Relaxed structures: Fm-3m Al(111) on P63/mmc Tc(0001)

12 cells of Al(111) on 13 of Tc(0001), with [1-21] along [7-5-20]; the film is strained by +1.1% and +1.1% in the plane and −0.7% along its normal. The learned potential PET-MAD placed the film on the substrate, for up to three pairs of terminations. DFT then relaxed up to 6 Å on each side of the interface, with the rest of the substrate held and the rest of the film rigid, and the same atoms of each slab alone.

The interface (Al72Tc78), relaxed in r2SCAN+rVV10:
150
Lattice="-2.7333 9.4685 0 -6.8333 -7.1014 0 0 0 38.4" pbc="T T F"
Tc -6.828 -5.52 6.994
Tc -5.462 -3.153 6.994
Tc -6.828 -0.786 6.994
Tc -4.095 -0.786 6.994
Tc -1.362 -0.786 6.994
Tc -8.195 1.581 6.994
Tc -5.462 1.581 6.994
Tc -2.728 1.581 6.994
Tc -6.828 3.948 6.994
Tc -4.095 3.948 6.994
Tc -1.361 3.948 6.994
Tc -5.462 6.315 6.994
Tc -2.728 6.315 6.994
Tc -6.828 -3.939 9.091
Tc -4.094 -3.939 9.091
Tc -8.194 -1.572 9.091
Tc -5.461 -1.572 9.091
Tc -2.728 -1.572 9.091
Tc -6.828 0.795 9.091
Tc -4.094 0.795 9.091
Tc -1.361 0.795 9.091
Tc -8.194 3.162 9.091
Tc -5.461 3.162 9.091
Tc -2.728 3.162 9.091
Tc -4.094 5.529 9.091
Tc -2.728 7.896 9.091
Tc -6.832 -5.525 11.299
Tc -5.466 -3.158 11.299
Tc -6.832 -0.791 11.299
Tc -4.099 -0.791 11.299
Tc -1.366 -0.791 11.299
Tc -8.199 1.576 11.299
Tc -5.466 1.576 11.299
Tc -2.732 1.576 11.299
Tc -6.832 3.943 11.299
Tc -4.099 3.943 11.299
Tc -1.366 3.943 11.299
Tc -5.466 6.31 11.299
Tc -2.732 6.311 11.299
Tc -6.824 -3.958 13.412
Tc -4.09 -3.96 13.414
Tc -8.202 -1.581 13.4
Tc -5.466 -1.599 13.411
Tc -2.738 -1.594 13.41
Tc -6.828 0.78 13.404
Tc -4.099 0.766 13.408
Tc -1.366 0.775 13.415
Tc -5.453 3.146 13.414
Tc -2.73 3.148 13.414
Tc -8.184 3.15 13.402
Tc -4.094 5.518 13.415
Tc -2.734 7.888 13.413
Tc -6.854 -5.554 15.674
Tc -5.456 -3.151 15.704
Tc -6.816 -0.785 15.696
Tc -4.094 -0.766 15.717
Tc -1.37 -0.814 15.696
Tc -8.202 1.557 15.688
Tc -5.481 1.584 15.694
Tc -2.745 1.597 15.676
Tc -6.863 3.931 15.709
Tc -4.118 3.946 15.697
Tc -1.337 3.94 15.674
Tc -5.47 6.306 15.721
Tc -2.713 6.286 15.697
Tc -6.778 -4.058 17.725
Tc -1.488 0.756 17.729
Tc -2.686 3.252 17.727
Tc -4.086 -4.001 17.804
Tc -8.088 -1.629 17.775
Tc -5.42 -1.601 17.781
Tc -2.787 -1.586 17.811
Tc -6.836 0.776 17.777
Tc -4.129 0.894 17.785
Tc -8.291 3.066 17.778
Tc -5.487 3.196 17.78
Tc -4.066 5.553 17.798
Tc -2.765 7.835 17.768
Al -7.328 -3.327 20.02
Al -4.38 -2.677 19.971
Al -6.504 -0.746 19.961
Al -3.508 -0.168 19.978
Al -0.588 0.936 20.025
Al -8.334 1.289 19.958
Al -5.662 1.837 19.969
Al -3.013 2.425 20.035
Al -7.646 4.121 19.974
Al -5.049 4.625 19.971
Al -2.487 5.511 19.969
Al -4.206 7.521 19.97
Al -6.586 -5.082 22.33
Al -5.953 -2.352 22.287
Al -3.18 -1.596 22.293
Al -8.006 -0.391 22.291
Al -5.234 0.374 22.289
Al -2.475 1.138 22.326
Al -7.274 2.386 22.294
Al -4.572 3.118 22.293
Al -1.893 3.923 22.321
Al -6.606 5.14 22.295
Al -3.912 5.904 22.288
Al -3.161 8.7 22.289
Al -5.497 -3.955 24.618
Al -7.547 -1.982 24.618
Al -4.814 -1.193 24.618
Al -2.08 -0.404 24.618
Al -6.864 0.779 24.618
Al -4.13 1.568 24.618
Al -1.397 2.357 24.618
Al -8.914 2.752 24.618
Al -6.18 3.541 24.618
Al -3.447 4.33 24.618
Al -5.497 6.303 24.618
Al -2.764 7.091 24.618
Al -7.091 -3.56 26.899
Al -4.358 -2.772 26.899
Al -6.408 -0.799 26.899
Al -3.675 -0.01 26.899
Al -0.941 0.779 26.899
Al -8.458 1.174 26.899
Al -5.725 1.963 26.899
Al -2.991 2.752 26.899
Al -7.775 3.935 26.899
Al -5.041 4.724 26.899
Al -2.308 5.513 26.899
Al -4.358 7.486 26.899
Al -6.631 -5.142 29.176
Al -5.948 -2.38 29.176
Al -3.215 -1.591 29.176
Al -7.998 -0.408 29.176
Al -5.265 0.381 29.176
Al -2.531 1.171 29.176
Al -7.315 2.354 29.176
Al -4.582 3.143 29.176
Al -1.848 3.932 29.176
Al -6.632 5.116 29.176
Al -3.898 5.905 29.176
Al -3.215 8.666 29.176
Al -5.486 -3.956 31.479
Al -7.536 -1.983 31.479
Al -4.803 -1.194 31.479
Al -2.07 -0.405 31.479
Al -6.853 0.778 31.479
Al -4.12 1.567 31.479
Al -1.386 2.356 31.479
Al -8.903 2.751 31.479
Al -6.17 3.54 31.479
Al -3.436 4.329 31.479
Al -5.486 6.301 31.479
Al -2.753 7.09 31.479

The strained slab of Fm-3m Al(111) alone (Al72), relaxed in r2SCAN+rVV10:
72
Lattice="-2.7333 9.4685 0 -6.8333 -7.1014 0 0 0 25.6" pbc="T T F"
Al -7.032 -3.552 6.986
Al -4.298 -2.763 6.986
Al -6.348 -0.79 6.986
Al -3.615 -0.001 6.986
Al -0.882 0.788 6.986
Al -8.398 1.183 6.986
Al -5.665 1.972 6.986
Al -2.932 2.761 6.986
Al -7.715 3.944 6.986
Al -4.982 4.733 6.986
Al -2.248 5.522 6.986
Al -4.298 7.495 6.986
Al -6.607 -5.122 9.322
Al -5.924 -2.36 9.322
Al -3.191 -1.571 9.322
Al -7.974 -0.387 9.322
Al -5.241 0.402 9.322
Al -2.507 1.191 9.322
Al -7.291 2.374 9.322
Al -4.558 3.163 9.322
Al -1.824 3.952 9.322
Al -6.607 5.136 9.322
Al -3.874 5.925 9.322
Al -3.191 8.687 9.322
Al -5.467 -3.938 11.66
Al -7.517 -1.965 11.66
Al -4.783 -1.176 11.66
Al -2.05 -0.387 11.66
Al -6.833 0.797 11.66
Al -4.1 1.586 11.66
Al -1.367 2.375 11.66
Al -8.883 2.769 11.66
Al -6.15 3.558 11.66
Al -3.417 4.347 11.66
Al -5.467 6.32 11.66
Al -2.733 7.109 11.66
Al -7.061 -3.543 13.94
Al -4.328 -2.754 13.94
Al -6.378 -0.781 13.94
Al -3.644 0.008 13.94
Al -0.911 0.797 13.94
Al -8.428 1.191 13.94
Al -5.694 1.98 13.94
Al -2.961 2.769 13.94
Al -7.744 3.953 13.94
Al -5.011 4.742 13.94
Al -2.278 5.531 13.94
Al -4.328 7.503 13.94
Al -6.601 -5.125 16.217
Al -5.918 -2.363 16.217
Al -3.184 -1.574 16.217
Al -7.968 -0.39 16.217
Al -5.234 0.399 16.217
Al -2.501 1.188 16.217
Al -7.285 2.371 16.217
Al -4.551 3.161 16.217
Al -1.818 3.95 16.217
Al -6.601 5.133 16.217
Al -3.868 5.922 16.217
Al -3.185 8.684 16.217
Al -5.456 -3.939 18.52
Al -7.506 -1.966 18.52
Al -4.773 -1.177 18.52
Al -2.039 -0.388 18.52
Al -6.823 0.796 18.52
Al -4.09 1.585 18.52
Al -1.356 2.374 18.52
Al -8.873 2.768 18.52
Al -6.139 3.557 18.52
Al -3.406 4.346 18.52
Al -5.456 6.319 18.52
Al -2.723 7.108 18.52
